Relaxed structures from a DFT study of CCO adsorbed on W(110)

They can include metastable forms and reference structures, such as a clean host or a free molecule. Learned potentials proposed many of the starting structures, and made any amorphous part.

A slab (C2OW64), relaxed in rev-vdW-DF2 with the first 32 atoms held:
67
Lattice="10.9878 0 0 -3.6626 10.3594 0 0 0 22.5" pbc="T T F"
W 0 0 6
W 2.747 0 6
W 5.494 0 6
W 8.241 0 6
W -0.916 2.59 6
W 1.831 2.59 6
W 4.578 2.59 6
W 7.325 2.59 6
W -1.831 5.18 6
W 0.916 5.18 6
W 3.663 5.18 6
W 6.41 5.18 6
W -2.747 7.769 6
W 0 7.769 6
W 2.747 7.769 6
W 5.494 7.769 6
W 0.916 1.295 8.243
W 3.663 1.295 8.243
W 6.41 1.295 8.243
W 9.156 1.295 8.243
W 0 3.885 8.243
W 2.747 3.885 8.243
W 5.494 3.885 8.243
W 8.241 3.885 8.243
W -0.916 6.475 8.243
W 1.831 6.475 8.243
W 4.578 6.475 8.243
W 7.325 6.475 8.243
W -1.831 9.064 8.243
W 0.916 9.064 8.243
W 3.663 9.064 8.243
W 6.41 9.064 8.243
W 2.735 0.008 10.493
W 5.485 0.001 10.489
W 10.978 0.005 10.499
W -0.914 2.588 10.495
W 1.823 2.598 10.499
W 4.578 2.589 10.488
W 7.331 2.583 10.5
W -1.822 5.176 10.5
W 0.925 5.202 10.461
W 3.669 5.18 10.49
W 6.422 5.171 10.495
W -2.747 7.77 10.488
W -0.004 7.777 10.489
W 2.746 7.77 10.489
W 5.496 7.763 10.49
W 4.561 10.343 10.461
W 2.756 3.891 12.648
W 1.827 6.477 12.645
W 3.659 9.068 12.645
W 6.406 9.054 12.648
W 9.109 1.249 12.676
W 0.914 1.296 12.708
W 3.641 1.306 12.658
W 6.404 1.29 12.658
W 0.028 3.944 12.676
W 5.508 3.874 12.656
W 8.225 3.896 12.694
W -0.912 6.482 12.658
W 4.576 6.476 12.657
W 7.34 6.465 12.656
W -1.849 9.081 12.658
W 0.906 9.071 12.657
C -0.626 2.385 14.025
C -0.646 2.399 15.35
O -0.659 2.409 16.515

A slab (C2OW64), relaxed in rev-vdW-DF2 with the first 32 atoms held:
67
Lattice="10.9878 0 0 -3.6626 10.3594 0 0 0 22.5" pbc="T T F"
W 0 0 6
W 2.747 0 6
W 5.494 0 6
W 8.241 0 6
W -0.916 2.59 6
W 1.831 2.59 6
W 4.578 2.59 6
W 7.325 2.59 6
W -1.831 5.18 6
W 0.916 5.18 6
W 3.663 5.18 6
W 6.41 5.18 6
W -2.747 7.769 6
W 0 7.769 6
W 2.747 7.769 6
W 5.494 7.769 6
W 0.916 1.295 8.243
W 3.663 1.295 8.243
W 6.41 1.295 8.243
W 9.156 1.295 8.243
W 0 3.885 8.243
W 2.747 3.885 8.243
W 5.494 3.885 8.243
W 8.241 3.885 8.243
W -0.916 6.475 8.243
W 1.831 6.475 8.243
W 4.578 6.475 8.243
W 7.325 6.475 8.243
W -1.831 9.064 8.243
W 0.916 9.064 8.243
W 3.663 9.064 8.243
W 6.41 9.064 8.243
W 2.74 0.005 10.496
W 5.491 0.004 10.497
W 8.24 0 10.486
W -0.902 2.581 10.497
W 1.838 2.59 10.494
W 4.589 2.608 10.46
W 7.33 2.587 10.486
W -1.827 5.175 10.486
W 0.915 5.18 10.486
W 3.66 5.182 10.492
W 6.411 5.178 10.496
W -0.004 7.771 10.496
W 2.74 7.774 10.496
W 5.491 7.771 10.492
W 8.227 7.753 10.46
W -3.661 10.353 10.494
W 3.695 1.329 12.649
W 6.433 1.288 12.646
W 2.747 3.905 12.648
W 5.487 3.874 12.643
W -0.901 6.455 12.646
W 7.333 6.484 12.642
W -1.853 9.022 12.649
W 6.391 9.057 12.648
W 9.135 1.288 12.663
W -0.002 3.908 12.663
W 8.237 3.887 12.652
W 1.835 6.474 12.665
W 4.585 6.47 12.663
W 3.664 9.06 12.665
W 0.846 1.344 12.778
W 0.952 9.039 12.761
C -0.335 9.949 14.052
C 2.202 0.385 14.175
O 1.326 1.003 14.897

A slab (C2OW64), relaxed in rev-vdW-DF2 with the first 32 atoms held:
67
Lattice="10.9878 0 0 -3.6626 10.3594 0 0 0 22.5" pbc="T T F"
W 0 0 6
W 2.747 0 6
W 5.494 0 6
W 8.241 0 6
W -0.916 2.59 6
W 1.831 2.59 6
W 4.578 2.59 6
W 7.325 2.59 6
W -1.831 5.18 6
W 0.916 5.18 6
W 3.663 5.18 6
W 6.41 5.18 6
W -2.747 7.769 6
W 0 7.769 6
W 2.747 7.769 6
W 5.494 7.769 6
W 0.916 1.295 8.243
W 3.663 1.295 8.243
W 6.41 1.295 8.243
W 9.156 1.295 8.243
W 0 3.885 8.243
W 2.747 3.885 8.243
W 5.494 3.885 8.243
W 8.241 3.885 8.243
W -0.916 6.475 8.243
W 1.831 6.475 8.243
W 4.578 6.475 8.243
W 7.325 6.475 8.243
W -1.831 9.064 8.243
W 0.916 9.064 8.243
W 3.663 9.064 8.243
W 6.41 9.064 8.243
W 2.755 0.028 10.455
W 5.505 0.003 10.494
W 1.824 2.594 10.488
W 4.578 2.59 10.491
W 7.335 2.581 10.499
W 10.065 2.591 10.497
W 0.905 5.184 10.488
W 3.652 5.181 10.477
W 6.397 5.164 10.476
W 9.142 5.179 10.516
W -2.738 7.764 10.497
W 0.008 7.8 10.463
W 2.75 7.769 10.482
W 5.502 7.765 10.496
W -3.655 10.353 10.504
W 4.59 10.352 10.497
W 3.653 1.275 12.64
W 5.45 3.86 12.624
W 0.925 9.061 12.629
W 0.908 1.291 12.662
W 6.408 1.295 12.657
W 9.156 1.305 12.666
W 0.022 3.863 12.669
W 2.732 3.881 12.657
W 8.277 3.874 12.736
W -0.855 6.449 12.693
W 7.186 6.422 12.699
W 1.827 6.469 12.654
W 4.53 6.452 12.654
W -1.821 9.082 12.711
W 3.683 9.059 12.659
W 6.387 9.051 12.693
C -2.401 7.614 14.031
C 8.772 6.25 14.281
O 7.823 5.304 14.481

A slab (C2OW64), relaxed in rev-vdW-DF2 with the first 32 atoms held:
67
Lattice="10.9878 0 0 -3.6626 10.3594 0 0 0 22.5" pbc="T T F"
W 0 0 6
W 2.747 0 6
W 5.494 0 6
W 8.241 0 6
W -0.916 2.59 6
W 1.831 2.59 6
W 4.578 2.59 6
W 7.325 2.59 6
W -1.831 5.18 6
W 0.916 5.18 6
W 3.663 5.18 6
W 6.41 5.18 6
W -2.747 7.769 6
W 0 7.769 6
W 2.747 7.769 6
W 5.494 7.769 6
W 0.916 1.295 8.243
W 3.663 1.295 8.243
W 6.41 1.295 8.243
W 9.156 1.295 8.243
W 0 3.885 8.243
W 2.747 3.885 8.243
W 5.494 3.885 8.243
W 8.241 3.885 8.243
W -0.916 6.475 8.243
W 1.831 6.475 8.243
W 4.578 6.475 8.243
W 7.325 6.475 8.243
W -1.831 9.064 8.243
W 0.916 9.064 8.243
W 3.663 9.064 8.243
W 6.41 9.064 8.243
W 2.761 0.016 10.46
W -0.915 2.589 10.486
W 1.827 2.594 10.486
W 4.576 2.591 10.497
W 7.328 2.587 10.492
W 0.902 5.189 10.497
W 3.657 5.182 10.486
W 6.399 5.161 10.46
W 9.15 5.179 10.495
W -2.74 7.765 10.497
W -0.002 7.776 10.494
W 2.748 7.769 10.486
W 5.497 7.766 10.497
W -3.658 10.358 10.497
W 1.835 10.358 10.492
W 4.585 10.355 10.496
W 0.901 1.315 12.646
W 3.655 1.285 12.643
W 5.5 3.895 12.642
W 8.241 3.865 12.648
W 7.292 6.44 12.648
W 4.555 6.482 12.646
W -1.81 9.107 12.649
W 0.934 9.071 12.648
W 6.403 1.3 12.663
W 9.152 1.295 12.665
W 0.002 3.862 12.663
W 2.751 3.882 12.652
W 1.854 6.481 12.663
W 3.661 9.068 12.665
W -0.846 6.425 12.78
W 6.373 9.09 12.762
C 7.66 8.18 14.052
C -2.204 7.383 14.173
O -1.326 6.763 14.895
